Relaxed structures: Fm-3m NaI(110) on I-42d AgInTe2(110)

2 cells of NaI(110) on 1 of AgInTe2(110), with [1-12] along [1-11]; the film is strained by +1.8% and −0.6% in the plane and −0.5% along its normal. The learned potential PET-MAD placed the film on the substrate, for up to three pairs of terminations. DFT then relaxed up to 6 Å on each side of the interface, with the rest of the substrate held and the rest of the film rigid, and the same atoms of each slab alone.

The interface (10 Ag, 16 I, 10 In, 16 Na and 20 Te atoms), relaxed in r2SCAN+rVV10:
72
Lattice="7.8335 0 0 -2.446 7.4418 0 0 0 53.76" pbc="T T F"
Te -1.247 6.55 7.284
Te 3.864 2.847 7.785
Ag 3.363 0.159 8.536
In 6.213 4.16 8.483
Ag -2.165 7.149 9.806
Te 0.016 2.611 10.114
In 2.587 3.719 10.107
Te 2.865 6.512 10.117
Te -1.173 6.496 12.339
In 3.917 0 12.359
Te 3.99 2.807 12.379
Ag -1.223 3.721 12.359
Te 0.073 2.807 14.636
In 0 0 14.656
Ag 2.694 3.721 14.656
Te 2.744 6.496 14.675
Te 3.967 2.775 16.933
Ag 3.917 0 16.953
In -1.223 3.721 16.953
Te -1.15 6.527 16.972
Ag 0 0 19.25
In 2.694 3.721 19.25
Te 2.767 6.527 19.23
Te 0.05 2.775 19.269
In 3.917 0 21.546
Ag -1.223 3.721 21.546
Te -1.173 6.496 21.527
Te 3.99 2.807 21.566
In 0 0 23.843
Te 0.073 2.807 23.824
Ag 2.694 3.721 23.843
Te 2.744 6.496 23.863
Te 4.026 2.697 26.049
In -1.2 3.739 26.144
Te -1.136 6.539 26.14
Ag 1.552 7.338 26.208
Ag 7.526 0.028 28.145
In 2.659 3.899 28.112
Te 0.053 2.832 28.471
Te 2.516 6.581 28.645
I 3.69 2.92 30.718
I -1.511 6.73 30.839
Na 6.242 1.071 30.918
Na 0.941 4.964 30.932
Na 2.23 1.113 33.003
Na 4.968 4.907 32.976
I -0.309 3.01 33.063
I 2.385 6.729 33.116
I 3.608 3.01 35.238
Na 6.182 1.153 35.307
Na 1.034 4.866 35.309
I -1.535 6.727 35.304
Na 2.259 1.149 37.536
I -0.311 3.01 37.536
Na 4.953 4.87 37.536
I 2.383 6.731 37.536
Na 6.176 1.149 39.78
I 3.606 3.01 39.78
Na 1.036 4.87 39.78
I -1.534 6.731 39.78
Na 2.259 1.149 42.025
I -0.311 3.01 42.025
Na 4.953 4.87 42.025
I 2.383 6.731 42.025
I 3.612 3.008 44.227
I -1.528 6.729 44.227
Na 6.186 1.149 44.366
Na 1.046 4.87 44.366
Na 2.27 1.146 46.26
Na 4.964 4.867 46.26
I -0.301 3.004 46.534
I 2.393 6.724 46.534

The strained slab of Fm-3m NaI(110) alone (16 I and 16 Na atoms), relaxed in r2SCAN+rVV10:
32
Lattice="7.8335 0 0 -2.446 7.4418 0 0 0 28.8" pbc="T T F"
I 3.609 3.009 6.528
I -1.523 6.725 6.524
Na 6.18 1.154 6.82
Na 1.039 4.878 6.824
Na 2.266 1.153 8.68
Na 4.955 4.869 8.678
I -0.307 3.011 8.859
I 2.39 6.737 8.86
I 3.606 3.015 11.036
I -1.533 6.736 11.033
Na 6.178 1.153 11.095
Na 1.037 4.875 11.093
Na 2.257 1.155 13.278
I -0.313 3.015 13.278
Na 4.951 4.875 13.278
I 2.381 6.736 13.278
Na 6.174 1.155 15.522
I 3.604 3.015 15.522
Na 1.034 4.875 15.522
I -1.536 6.736 15.522
Na 2.257 1.155 17.766
I -0.313 3.015 17.766
Na 4.951 4.875 17.766
I 2.381 6.736 17.766
I 3.61 3.013 19.969
I -1.53 6.734 19.969
Na 6.183 1.155 20.108
Na 1.044 4.875 20.108
Na 2.268 1.151 22.002
Na 4.961 4.872 22.002
I -0.304 3.009 22.276
I 2.39 6.73 22.276
